Relaxed point defects in ZnBeGe2N4 (I-4)

Each is one defect in a periodic cell, named by the atoms that it adds and removes. Nearby atoms may have rearranged, and its site needn't be the most stable one. Unless it was free, the lattice is the bulk crystal's, which may come from another functional.

One interstitial Ge atom (Be10Ge21N40Zn10, charge +4), loosely relaxed in r2SCAN:
81
Lattice="4.3519 0 8.6473 -8.7038 4.3519 0 -4.3519 -8.7038 0" pbc="T T T"
Ge -6.569 -6.579 0.012
Ge -2.143 -2.138 0.013
Zn -4.377 -0.003 0.014
Zn -8.693 4.324 0.01
N -7.692 -5.584 1.127
N -1.02 -3.134 1.133
N -5.464 -7.538 1.167
N -3.113 -5.537 1.227
N -9.812 -3.154 1.161
N -5.596 -3.181 1.219
N -7.596 -1.217 1.167
N -3.248 -1.187 1.176
N -5.482 1.16 1.162
N -7.583 3.162 1.161
Ge -4.351 -4.352 1.815
Ge -10.86 -4.38 2.146
Be -4.337 -6.798 2.174
Ge -6.866 -4.365 2.188
Ge -1.841 -4.353 2.198
Be -8.708 -2.184 2.171
Be -4.376 -1.907 2.192
Ge -6.558 0.011 2.162
Ge -2.179 -0.006 2.186
Be -4.413 2.129 2.158
Be -8.656 2.211 2.168
N -5.361 -5.321 3.078
N -3.353 -3.394 3.092
N -3.36 1.079 3.147
N -3.339 -7.668 3.158
N -7.805 -3.244 3.236
N -9.608 -1.121 3.246
N -0.995 -1.087 3.156
N -5.371 -1.038 3.187
N -7.722 1.068 3.176
N -5.346 3.26 3.152
Zn -2.184 -6.551 4.324
Zn -6.536 -2.165 4.334
Ge -4.353 0.029 4.332
Ge 0.006 -0.014 4.317
Zn -6.524 2.168 4.324
Ge -8.773 -4.39 4.364
Zn -2.134 -2.155 4.35
Ge -8.639 0.001 4.391
Zn -2.224 2.134 4.359
Ge -4.369 -4.365 4.469
N -1.122 -7.745 5.496
N -3.284 -5.39 5.498
N -7.633 -5.344 5.476
N -1.068 -3.372 5.506
N -5.45 -3.343 5.506
N -3.282 -1.008 5.454
N 1.084 -0.981 5.467
N -5.416 1 5.49
N -1.067 0.993 5.455
N -7.621 -1.012 5.554
Ge -8.715 -2.265 6.45
Ge 0 -2.106 6.448
Ge -4.369 -6.57 6.509
Be -6.551 -4.383 6.494
Be -2.219 -4.368 6.464
Ge -4.35 -2.156 6.471
Be -6.466 0.006 6.463
Be -2.187 0.019 6.462
Be 2.158 -0.01 6.501
Ge -4.351 2.176 6.496
N -1.255 -5.553 7.44
N 1.243 -3.157 7.442
N -5.549 -5.471 7.464
N -7.535 -3.27 7.491
N -3.184 -3.259 7.463
N -5.519 -1.09 7.479
N -1.184 -1.089 7.471
N 3.178 -1.091 7.489
N -3.159 1.099 7.463
N 1.16 1.067 7.501
Zn 0.004 -4.364 8.011
Zn -4.397 -4.354 8.593
Ge -6.478 -2.223 8.575
Ge -2.225 -2.136 8.571
Zn -4.304 -0.006 8.608
Ge -2.178 2.164 8.639

One interstitial Ge atom (Be10Ge21N40Zn10, charge +2), loosely relaxed in r2SCAN:
81
Lattice="4.3519 0 8.6473 -8.7038 4.3519 0 -4.3519 -8.7038 0" pbc="T T T"
Ge -6.509 -6.525 0.026
Zn -4.379 -4.363 0.025
Ge -6.512 -2.212 0.035
Zn -4.336 0.015 0.043
Zn -4.285 -8.622 0.116
Zn -8.685 -4.344 0.062
Ge -10.894 -2.183 0.06
Ge -2.187 -2.035 0.147
Ge -6.438 2.216 0.101
Zn -8.61 0.039 0.159
N -5.443 -7.48 1.221
N -7.596 -5.559 1.189
N -3.277 -5.527 1.174
N -9.817 -3.171 1.195
N -5.461 -3.198 1.21
N -1.13 -3.144 1.22
N -7.592 -1.249 1.213
N -5.407 1.182 1.249
N -7.578 3.164 1.235
N -3.297 -1.138 1.301
Ge -6.527 -0.021 2.094
Be -4.368 -6.514 2.22
Ge -6.536 -4.401 2.195
Ge -10.878 -4.33 2.216
Ge -2.237 -4.34 2.168
Be -8.734 -2.215 2.202
Be -4.405 -2.214 2.224
Be -0.011 -2.163 2.207
Ge -2.137 0.043 2.213
Be -4.33 2.177 2.218
N -9.797 -1.103 3.137
N -3.37 -7.624 3.2
N -5.364 -5.439 3.233
N -7.763 -3.371 3.182
N -3.384 -3.274 3.211
N -0.985 -1.062 3.216
N -7.72 0.957 3.214
N -3.312 1.1 3.201
N -5.35 3.276 3.184
N -5.455 -1.109 3.253
Ge -0.205 -4.378 4.307
Zn -2.187 -2.158 4.345
Ge -4.236 -0.048 4.274
Zn -6.617 2.292 4.264
Zn -2.197 -6.56 4.375
Ge -8.737 -4.419 4.405
Ge -4.337 -4.388 4.368
Zn -6.556 -2.463 4.353
Be -6.619 -0.269 4.417
Ge -0.005 0.031 4.376
Zn -2.193 2.188 4.443
N -5.657 0.794 5.065
N -7.726 -1.069 5.336
N -1.084 -7.726 5.529
N -3.265 -5.353 5.532
N -1.105 -3.346 5.534
N 1.069 -0.98 5.538
N -7.696 -5.401 5.618
N -5.396 -3.401 5.561
N -3.274 -0.971 5.554
N -1.069 0.996 5.556
Ge -4.35 -6.512 6.536
Ge -0.001 -6.544 6.497
Be -2.183 -4.37 6.531
Ge -4.298 -2.223 6.517
Ge -0.036 -2.139 6.502
Be -6.523 -4.37 6.571
Be -2.144 0.036 6.577
Be 2.167 0.055 6.563
Ge -5.954 0.501 6.845
Ge -4.344 2.238 6.839
N -1.161 -5.458 7.49
N -5.509 -5.427 7.543
N -3.148 -3.274 7.527
N -7.498 -3.22 7.504
N -1.176 -1.104 7.549
N 1.17 1.125 7.535
N 1.151 -3.14 7.597
N -5.427 -1.158 7.594
N -3.041 1.108 7.644
N 3.136 -0.912 7.661

One interstitial Ge atom (Be10Ge21N40Zn10, charge +3, atomic moments summing to 0.7 μB), loosely relaxed in r2SCAN:
81
Lattice="4.3519 0 8.6473 -8.7038 4.3519 0 -4.3519 -8.7038 0" pbc="T T T"
Ge -6.521 -6.535 0.034
Ge -6.535 -2.191 0.049
Zn -4.335 0.008 0.041
Zn 0.007 -0.019 0.04
Ge -6.532 2.192 0.022
Zn -8.699 -4.373 0.059
Zn -4.436 -4.381 0.12
Ge -10.883 -2.27 0.103
Ge -2.18 -2.136 0.095
Zn -8.694 0.027 0.076
N -5.428 -7.522 1.177
N -7.585 -5.548 1.202
N -3.24 -5.545 1.185
N -9.797 -3.208 1.244
N -1.104 -3.159 1.248
N -7.621 -1.203 1.205
N -5.454 1.199 1.184
N -7.602 3.145 1.219
N -5.48 -3.145 1.253
N -3.263 -1.163 1.253
Ge -6.527 -0.002 2.072
Be -4.355 -6.536 2.197
Ge -10.888 -4.366 2.216
Ge -6.536 -4.372 2.211
Ge -2.2 -4.359 2.193
Be -8.711 -2.193 2.222
Be -4.34 -2.221 2.198
Be -0.022 -2.127 2.198
Ge -2.131 0.018 2.18
Be -4.341 2.187 2.19
N -3.362 -7.633 3.197
N -5.341 -5.439 3.189
N -7.72 -3.288 3.206
N -3.372 -3.286 3.2
N -9.729 -1.088 3.203
N -0.983 -1.067 3.21
N -3.299 1.099 3.17
N -5.328 3.283 3.191
N -5.46 -0.959 3.339
N -7.593 0.953 3.346
Zn -2.18 -2.176 4.323
Ge -4.16 -0.01 4.322
Zn -6.564 2.372 4.348
Zn -2.197 -6.556 4.378
Zn -6.505 -6.502 4.381
Ge -8.704 -4.357 4.366
Ge -4.334 -4.4 4.351
Ge -0.155 -4.344 4.375
Zn -6.503 -2.345 4.373
Be -6.512 0.01 4.388
Ge -0.022 0.04 4.367
N -5.402 1.002 5.371
N -3.272 -5.361 5.535
N -7.642 -5.35 5.527
N -9.76 -3.353 5.525
N -5.392 -3.41 5.533
N -7.567 -0.914 5.519
N -1.089 1 5.544
N -1.121 -3.341 5.55
N -3.255 -1.016 5.552
N 1.029 -0.963 5.552
Ge -4.356 -6.527 6.537
Be -6.513 -4.378 6.535
Be -2.179 -4.386 6.546
Ge -4.271 -2.287 6.511
Ge -0.118 -2.081 6.524
Be 2.149 0.027 6.549
Ge 0 -6.571 6.558
Be -2.192 0.032 6.554
Ge -4.352 2.222 6.554
Ge -6.401 0.133 6.842
N -1.154 -5.467 7.512
N -5.534 -5.449 7.528
N -7.504 -3.268 7.519
N -3.124 -3.308 7.548
N 3.133 -1.093 7.522
N -3.202 1.116 7.519
N 1.18 1.109 7.53
N -5.409 -1.298 7.619
N -1.248 -1.043 7.56
N 0.96 -3.109 7.655

One interstitial Ge atom (Be10Ge21N40Zn10, charge +1, atomic moments summing to 0.7 μB), loosely relaxed in r2SCAN:
81
Lattice="4.3519 0 8.6473 -8.7038 4.3519 0 -4.3519 -8.7038 0" pbc="T T T"
Ge -6.517 -6.54 0.033
Zn -4.387 -4.371 0.018
Ge -6.513 -2.198 0.04
Zn -4.339 0.01 0.049
Zn -4.285 -8.642 0.122
Zn -8.674 -4.339 0.073
Ge -10.885 -2.195 0.067
Ge -2.157 -2.048 0.113
Zn -8.614 0.087 0.133
Ge -6.447 2.228 0.094
N -5.449 -7.487 1.234
N -7.595 -5.568 1.198
N -3.277 -5.53 1.168
N -9.82 -3.187 1.213
N -5.462 -3.196 1.206
N -7.603 -1.227 1.199
N -1.128 -3.132 1.251
N -3.283 -1.146 1.285
N -5.41 1.191 1.25
N -7.574 3.162 1.256
Ge -6.529 -0.014 2.098
Be -4.365 -6.518 2.215
Ge -6.533 -4.398 2.187
Ge -10.87 -4.348 2.241
Ge -2.244 -4.334 2.158
Be -8.735 -2.205 2.189
Be -4.398 -2.211 2.21
Be -0.012 -2.166 2.226
Ge -2.154 0.036 2.223
Be -4.335 2.173 2.233
N -7.763 -3.353 3.145
N -9.817 -1.107 3.123
N -3.37 -7.629 3.202
N -5.348 -5.434 3.217
N -3.385 -3.269 3.206
N -5.45 -1.116 3.231
N -0.989 -1.058 3.224
N -7.728 0.95 3.226
N -3.329 1.096 3.227
N -5.34 3.261 3.221
Ge -0.23 -4.389 4.305
Zn -6.538 -2.491 4.334
Zn -2.197 -2.151 4.345
Ge -4.28 -0.037 4.31
Zn -6.582 2.252 4.328
Zn -2.197 -6.568 4.377
Ge -8.705 -4.391 4.398
Ge -4.329 -4.384 4.365
Be -6.691 -0.345 4.412
Ge -0.004 0.029 4.383
Zn -2.184 2.202 4.433
N -5.765 0.661 5.096
N -7.792 -1.145 5.294
N -1.099 -7.747 5.526
N -3.264 -5.355 5.531
N -1.123 -3.351 5.531
N 1.056 -0.99 5.541
N -7.539 -5.237 5.572
N -5.357 -3.374 5.554
N -3.266 -0.957 5.558
N -1.064 1.008 5.553
Ge -0.015 -6.57 6.499
Ge -4.351 -6.507 6.546
Be -2.181 -4.376 6.538
Ge -4.277 -2.213 6.53
Ge -0.058 -2.137 6.509
Be -6.477 -4.313 6.566
Be 2.17 0.031 6.568
Be -2.155 0.062 6.579
Ge -4.292 2.298 6.676
Ge -5.928 0.526 6.908
N -1.17 -5.477 7.494
N -3.129 -3.281 7.534
N -7.502 -3.219 7.519
N -1.196 -1.082 7.546
N 1.165 1.118 7.535
N -5.493 -5.408 7.553
N 1.093 -3.13 7.605
N -5.414 -1.202 7.612
N -3.039 1.147 7.625
N 3.156 -0.909 7.652

N in place of one Zn atom (Be10Ge20N41Zn9, charge +1, atomic moments summing to 1.6 μB), loosely relaxed in r2SCAN:
80
Lattice="4.3519 0 8.6473 -8.7038 4.3519 0 -4.3519 -8.7038 0" pbc="T T T"
Ge -6.518 -6.56 0.02
Zn -4.351 -4.35 0.009
Ge -6.528 -2.176 -0.001
Ge -2.178 -2.15 0.019
Zn -8.714 0.004 -0.001
Zn -4.374 0.022 0.009
Ge -10.837 -2.154 0.068
N -7.542 3.527 0.793
N -5.46 -7.489 1.21
N -7.606 -5.544 1.161
N -3.251 -5.54 1.18
N -5.464 -3.171 1.163
N -1.124 -3.176 1.175
N -9.732 -3.128 1.173
N -7.599 -1.172 1.154
N -3.265 -1.169 1.168
N -5.53 1.245 1.156
Ge -10.847 -4.25 2.149
Ge -2.169 0.01 2.141
Be -4.371 2.192 2.149
Be -4.371 -6.53 2.169
Ge -6.532 -4.361 2.158
Ge -2.195 -4.359 2.188
Be -8.669 -2.152 2.174
Be -4.371 -2.169 2.161
Ge -6.555 0.015 2.156
Be -0.195 -2.293 2.29
N -3.378 1.069 3.145
N -5.39 3.294 3.129
N -3.358 -7.624 3.164
N -5.353 -5.42 3.171
N -7.707 -3.283 3.163
N -3.37 -3.273 3.171
N -9.692 -1.07 3.174
N -5.375 -1.058 3.153
N -1.002 -1.078 3.158
N -7.746 1.081 3.165
Zn -2.162 -6.533 4.331
Ge -8.706 -4.358 4.31
Ge -4.359 -4.357 4.328
Zn -6.529 -2.181 4.324
Zn -2.185 -2.182 4.346
Ge -4.365 0 4.314
Ge 0.01 -0.015 4.317
Zn -6.54 2.179 4.324
Zn -2.181 2.156 4.31
Ge -0.003 -4.38 4.365
N -7.642 -5.358 5.473
N -3.26 -5.343 5.473
N -9.776 -3.388 5.496
N -5.44 -3.369 5.502
N -1.065 -3.366 5.504
N -7.643 -1.056 5.544
N -3.299 -0.997 5.483
N 1.068 -1 5.489
N -5.446 0.978 5.479
N -1.065 0.978 5.469
Ge -4.309 -6.556 6.45
Be -6.479 -4.436 6.445
Ge -0.042 -6.586 6.53
Be -2.174 -4.356 6.49
Ge -4.354 -2.187 6.487
Ge 0 -2.172 6.499
Be -6.544 -0.006 6.502
Be -2.183 -0.01 6.47
Be 2.168 -0.009 6.499
Ge -4.375 2.173 6.47
N -5.477 -5.472 7.422
N 3.126 -1.132 7.438
N -1.176 -5.48 7.507
N -3.167 -3.248 7.482
N 1.186 -3.24 7.502
N -5.562 -1.129 7.483
N -1.188 -1.095 7.486
N -3.195 1.099 7.464
N 1.187 1.091 7.491
N -7.517 -3.422 7.668
Ge -2.155 2.189 8.536
Zn -4.335 -4.366 8.635
N -8.234 -4.339 8.553

N in place of one Zn atom (Be10Ge20N41Zn9, charge +3), loosely relaxed in r2SCAN:
80
Lattice="4.3519 0 8.6473 -8.7038 4.3519 0 -4.3519 -8.7038 0" pbc="T T T"
Zn -4.398 0.044 0.008
N -0.01 -0.017 0
Ge -10.909 -2.216 0.063
Ge -2.143 -2.135 0.084
N -5.247 -7.794 0.898
N -7.811 3.441 0.881
N -7.513 -5.63 1.142
N -9.782 -3.189 1.149
N -5.452 -3.168 1.148
N -5.558 1.269 1.149
N -3.244 -5.529 1.176
N -1.111 -3.185 1.192
N -7.613 -1.182 1.151
N -3.28 -1.166 1.163
Ge -6.499 -4.373 2.133
Ge -10.902 -4.282 2.138
Ge -6.569 0.016 2.148
Be -4.361 2.17 2.114
Be -4.24 -6.492 2.195
Ge -2.188 -4.355 2.202
Be -8.682 -2.172 2.155
Be -4.39 -2.175 2.173
Ge -2.165 -0.084 2.168
Be -0.144 -2.258 2.257
N -5.327 -5.466 3.122
N -7.699 -3.308 3.125
N -3.329 1.058 3.097
N -5.397 3.28 3.087
N -3.366 -7.627 3.168
N -3.379 -3.273 3.176
N -9.689 -1.075 3.172
N -0.994 -1.097 3.198
N -5.375 -1.03 3.159
N -7.735 1.094 3.163
Zn -2.178 -6.506 4.325
Ge -8.719 -4.361 4.264
Ge -4.37 -4.368 4.319
Zn -6.536 -2.183 4.3
Ge -4.35 0.012 4.318
Ge 0.008 -0.004 4.343
Zn -2.164 2.149 4.281
Zn -6.532 2.187 4.316
Ge -0.004 -4.357 4.35
Zn -2.202 -2.198 4.38
N -7.637 -5.353 5.431
N -3.285 -5.34 5.485
N -9.779 -3.377 5.458
N -5.475 -3.391 5.492
N -1.041 -3.347 5.52
N -7.632 -1.034 5.524
N -3.323 -1.002 5.499
N 1.114 -0.969 5.511
N -5.417 1.04 5.51
N -1.085 0.98 5.48
Be -6.502 -4.47 6.417
Be 2.124 0.128 6.424
Ge -4.362 -6.529 6.455
Ge -0.064 -6.542 6.476
Be -2.183 -4.323 6.488
Ge -4.382 -2.212 6.485
Ge 0.02 -2.142 6.507
Be -6.526 0.001 6.504
Be -2.186 -0.028 6.482
Ge -4.284 2.185 6.47
N -5.538 -5.457 7.455
N -1.154 -5.43 7.481
N -3.18 -3.252 7.488
N 1.28 -3.157 7.491
N -5.624 -1.188 7.48
N -1.184 -1.092 7.49
N -3.205 1.073 7.483
N 1.167 1.104 7.462
N -7.772 -3.449 7.716
N 3.446 -0.895 7.754
Ge -2.13 -6.562 8.561
Zn -4.315 -4.396 8.643
Zn 0.046 -4.306 8.639
Ge -2.181 -2.172 8.642
Zn -4.404 -0.044 8.641
Ge -2.227 2.203 8.562

N in place of one Zn atom (Be10Ge20N41Zn9, charge -1), loosely relaxed in r2SCAN:
80
Lattice="4.3519 0 8.6473 -8.7038 4.3519 0 -4.3519 -8.7038 0" pbc="T T T"
Ge -6.429 -6.611 0.024
Zn -8.714 -4.38 0.011
Ge -10.985 -2.296 0.022
Ge -6.521 -2.184 0
Ge -2.055 -2.065 0.008
Ge -6.561 2.181 0.032
N -7.597 -5.547 1.133
N -3.27 -5.55 1.162
N -9.851 -3.21 1.168
N -5.44 -3.172 1.153
N -1.079 -3.164 1.158
N -7.606 -1.196 1.153
N -3.197 -1.16 1.161
N -5.448 1.151 1.151
N -7.604 3.098 1.208
N -5.54 -7.383 1.408
Ge -10.944 -4.407 2.144
Ge -6.526 -4.377 2.137
Ge -2.18 -4.347 2.133
Be -8.724 -2.187 2.147
Be -4.376 -6.528 2.207
Be -4.335 -2.18 2.157
Ge -6.527 -0.011 2.158
Ge -2.143 0.02 2.196
Be -8.683 2.185 2.163
Be -4.349 2.161 2.153
N -7.708 -3.282 3.129
N -9.703 -1.057 3.143
N -5.35 3.26 3.15
N -3.361 -7.641 3.173
N -5.34 -5.379 3.196
N -3.344 -3.274 3.163
N -5.351 -1.094 3.166
N -0.996 -1.095 3.201
N -7.697 1.047 3.182
N -3.394 1.045 3.195
Zn -2.204 -6.503 4.281
Ge -8.706 -4.363 4.275
Ge -4.352 -4.33 4.342
Zn -6.549 -2.189 4.326
Ge -8.703 -0.009 4.331
Ge -4.37 -0.018 4.343
Ge 0.005 -0.006 4.329
Zn -2.155 2.148 4.28
Zn -6.512 2.166 4.327
Zn -2.173 -2.182 4.358
N -7.611 -5.362 5.424
N -9.798 -3.349 5.386
N -3.281 -5.336 5.499
N -5.451 -3.369 5.513
N -1.051 -3.364 5.515
N -7.648 -1.007 5.505
N -3.309 -1.015 5.518
N 1.091 -0.989 5.488
N -5.424 0.986 5.53
N -1.067 0.984 5.495
Be 2.193 0.065 6.426
Ge -0.073 -6.569 6.462
Ge -4.349 -6.533 6.505
Be -6.546 -4.429 6.457
Be -2.171 -4.359 6.513
Ge -4.383 -2.2 6.516
Ge 0.029 -2.161 6.496
Be -6.543 -0.007 6.511
Be -2.175 -0.009 6.498
Ge -4.287 2.175 6.457
N -7.68 -3.427 7.431
N -5.369 3.44 7.397
N -5.556 -5.477 7.482
N -1.161 -5.449 7.497
N -3.179 -3.255 7.499
N 1.269 -3.162 7.504
N -5.627 -1.192 7.51
N -1.172 -1.108 7.487
N -3.173 1.079 7.493
N 1.204 1.104 7.474
N -0.334 -8.369 8.026
Zn 0.048 -4.32 8.626
Zn -4.392 -0.04 8.633
Zn 0.027 0.005 8.645

N in place of one Zn atom (Be10Ge20N41Zn9, charge -3), loosely relaxed in r2SCAN:
80
Lattice="4.3519 0 8.6473 -8.7038 4.3519 0 -4.3519 -8.7038 0" pbc="T T T"
Ge -6.488 -6.55 0.032
Zn -4.372 -4.387 0.02
Ge -6.554 -2.191 0.006
Zn -8.72 -0.004 0.002
Zn -4.349 -0.016 0.015
Ge -6.566 2.189 0.012
N -7.642 -5.531 1.165
N -3.239 -5.478 1.235
N -9.86 -3.171 1.155
N -5.482 -3.172 1.178
N -1.084 -3.156 1.169
N -7.618 -1.196 1.173
N -3.245 -1.205 1.168
N -5.468 1.153 1.16
N -7.595 3.103 1.202
N -5.546 -7.436 1.311
Ge -10.943 -4.376 2.117
Ge -2.167 0.002 2.146
Be -8.696 2.195 2.139
Be -4.374 -6.534 2.157
Ge -6.559 -4.367 2.169
Ge -2.15 -4.329 2.163
Be -8.746 -2.193 2.161
Be -4.358 -2.179 2.168
Ge -6.544 -0.011 2.175
Be -4.377 2.169 2.172
N -3.359 -7.638 3.177
N -5.352 -5.408 3.173
N -7.733 -3.286 3.174
N -3.324 -3.253 3.158
N -9.695 -1.069 3.179
N -5.376 -1.101 3.179
N -1.009 -1.088 3.172
N -7.721 1.048 3.187
N -3.401 1.03 3.171
N -5.368 3.285 3.17
Zn -2.139 -6.568 4.332
Ge -8.708 -4.377 4.346
Ge -4.292 -4.366 4.283
Ge -4.384 -0.017 4.343
Ge 0.005 -0.026 4.314
Zn -2.162 2.114 4.273
Zn -6.526 2.165 4.333
Ge -0.005 -4.369 4.367
Zn -6.572 -2.199 4.389
Zn -2.19 -2.154 4.358
N -7.629 -5.452 5.425
N -5.342 -3.39 5.404
N -3.267 -5.381 5.473
N -9.763 -3.389 5.515
N -1.095 -3.356 5.502
N -7.667 -0.99 5.54
N -3.317 -1.001 5.519
N 1.056 -1.016 5.492
N -5.447 0.968 5.505
N -1.063 0.958 5.485
Be -6.422 -4.542 6.354
Ge -4.307 -6.59 6.489
Be -2.214 -4.356 6.51
Ge -4.437 -2.18 6.514
Ge -0.003 -2.192 6.507
Be -6.561 -0.007 6.518
Be -2.2 -0.005 6.499
Be 2.229 -0.032 6.532
Ge -4.374 2.183 6.517
Ge 0.011 -6.614 6.62
N -7.074 -3.287 7.026
N 3.147 -1.138 7.447
N -5.49 -5.543 7.465
N -1.273 -5.395 7.484
N 1.153 -3.255 7.526
N -3.221 -3.236 7.493
N -5.581 -1.074 7.532
N -1.199 -1.115 7.496
N -3.173 1.09 7.487
N 1.213 1.064 7.507
N -8.237 -3.191 8.189
Zn -4.402 -4.358 8.646
Ge -6.674 -2.249 8.628
Ge 2.218 -2.15 8.636

N in place of one Zn atom (Be10Ge20N41Zn9, charge -5), loosely relaxed in r2SCAN:
80
Lattice="4.3519 0 8.6473 -8.7038 4.3519 0 -4.3519 -8.7038 0" pbc="T T T"
Ge -6.4 -6.754 0.034
Ge -6.478 -2.211 0.003
N -7.64 -5.572 1.112
N -3.165 -5.481 1.186
N -9.79 -3.176 1.152
N -5.46 -3.248 1.166
N -1.049 -3.155 1.15
N -3.302 -1.331 1.179
N -7.565 -1.224 1.164
N -5.407 1.14 1.161
N -7.538 3.108 1.17
N -5.471 -7.005 1.64
Ge -1.98 0.051 1.834
Ge -10.885 -4.386 2.113
Be -4.324 -2.214 2.145
Be -4.313 2.127 2.141
Be -8.649 2.213 2.098
Ge -6.533 -4.47 2.153
Ge -2.103 -4.31 2.16
Be -8.682 -2.227 2.16
Ge -6.479 -0.027 2.153
Be -4.242 -6.393 2.301
N -0.948 -1.062 3.053
N -7.679 1.034 3.15
N -3.344 1.023 3.087
N -3.26 -7.612 3.184
N -7.715 -3.333 3.165
N -3.298 -3.258 3.166
N -9.66 -1.082 3.152
N -5.34 -1.145 3.151
N -5.34 3.269 3.16
N -5.317 -5.28 3.323
Ge -0.013 0.021 4.223
Zn -6.541 -2.216 4.318
Zn -2.102 -2.121 4.257
Ge -8.659 -0.032 4.323
Ge -4.305 -0.01 4.256
Zn -6.476 2.145 4.325
Zn -2.234 2.165 4.254
Zn -2.144 -6.492 4.352
Ge -8.714 -4.408 4.37
Ge -4.315 -4.224 4.384
N 1.017 -1.018 5.392
N -5.414 0.896 5.426
N -1.085 0.995 5.389
N -7.659 -5.393 5.532
N -3.271 -5.294 5.477
N -9.799 -3.36 5.48
N -1.059 -3.384 5.451
N -5.4 -3.289 5.544
N -7.637 -1.048 5.486
N -3.235 -1.01 5.457
Ge -4.446 -6.455 6.415
Be -6.491 -0.041 6.446
Be 1.912 0.114 6.413
Be -2.158 -4.398 6.503
Be -6.609 -4.35 6.543
Ge -8.708 -2.255 6.541
Ge 0.038 -2.22 6.455
Ge -4.318 -2.131 6.513
Be -2.076 -0.034 6.455
Ge -4.412 2.066 6.727
N 1.194 -3.336 7.426
N 1.005 1.224 7.371
N -1.188 -5.503 7.484
N -5.58 -5.404 7.463
N -7.476 -3.229 7.471
N -3.145 -3.25 7.483
N -1.123 -1.175 7.461
N -5.493 -1.085 7.52
N -2.913 0.941 7.489
N 2.596 -0.727 7.6
Zn -4.332 -4.383 8.631
Zn 0 -4.417 8.642
Ge -6.537 -2.202 8.644
Ge 2.173 -2.219 8.584
Zn -4.277 0.043 8.625
Zn 0.084 -0.026 8.631
N 2.998 0.137 8.6
Ge -2.145 2.155 8.646

N in place of one Zn atom (Be10Ge20N41Zn9, charge +2, atomic moments summing to 0.8 μB), loosely relaxed in r2SCAN:
80
Lattice="4.3519 0 8.6473 -8.7038 4.3519 0 -4.3519 -8.7038 0" pbc="T T T"
Zn -8.657 -4.395 0.001
Zn -8.72 -0.01 0.004
Zn -4.4 0.038 0.01
Ge -2.2 -2.193 0.093
N -0.177 -0.209 0.163
N -5.312 -7.916 0.935
N -7.891 3.333 0.991
N -7.496 -5.65 1.131
N -9.797 -3.186 1.129
N -5.553 1.269 1.146
N -3.239 -5.561 1.155
N -5.456 -3.179 1.153
N -1.127 -3.201 1.202
N -7.604 -1.183 1.16
N -3.315 -1.193 1.179
Ge -6.501 -4.389 2.133
Ge -10.923 -4.279 2.119
Be -4.363 2.174 2.112
Be -4.228 -6.499 2.206
Ge -2.186 -4.387 2.189
Be -8.69 -2.181 2.153
Be -4.395 -2.185 2.177
Be -0.116 -2.217 2.21
Ge -2.212 -0.096 2.194
Ge -6.563 0.023 2.154
N -5.323 -5.475 3.126
N -7.699 -3.318 3.123
N -7.737 1.113 3.145
N -3.348 1.075 3.118
N -5.403 3.293 3.076
N -3.369 -7.627 3.175
N -3.369 -3.293 3.162
N -9.688 -1.087 3.174
N -1.011 -1.1 3.206
N -5.369 -1.022 3.164
Zn -2.169 -6.518 4.342
Ge -8.729 -4.358 4.273
Ge -4.355 -4.371 4.317
Ge 0.001 -4.34 4.326
Zn -6.533 -2.18 4.294
Ge -4.361 0.03 4.334
Ge -0.011 0.001 4.341
Zn -6.535 2.198 4.308
Zn -2.177 2.166 4.308
Zn -2.209 -2.204 4.369
N -7.647 -5.335 5.45
N -3.284 -5.349 5.492
N -9.771 -3.375 5.478
N -5.429 -3.365 5.458
N -1.051 -3.353 5.51
N -7.61 -0.976 5.469
N -3.302 -0.982 5.486
N 1.098 -0.97 5.508
N -1.087 0.991 5.487
N -5.414 1.076 5.518
Be 2.1 0.143 6.41
Ge -4.379 -6.513 6.473
Be -6.528 -4.331 6.453
Be -2.173 -4.345 6.491
Ge -8.671 -2.183 6.451
Ge -4.36 -2.186 6.474
Ge 0.005 -2.152 6.504
Be -6.508 0.022 6.484
Be -2.185 -0.012 6.482
Ge -4.293 2.217 6.512
N -7.47 -3.23 7.42
N -1.133 -5.474 7.47
N -5.55 -5.429 7.471
N -3.172 -3.252 7.483
N 1.235 -3.193 7.486
N -5.536 -1.101 7.47
N -1.189 -1.092 7.49
N -3.185 1.094 7.483
N 1.154 1.099 7.461
N 3.386 -0.993 7.849
Ge -2.1 -6.609 8.559
Zn 0.024 -4.343 8.643
Ge -6.52 -2.187 8.624
Ge -2.181 -2.177 8.645
Ge -2.24 2.226 8.581
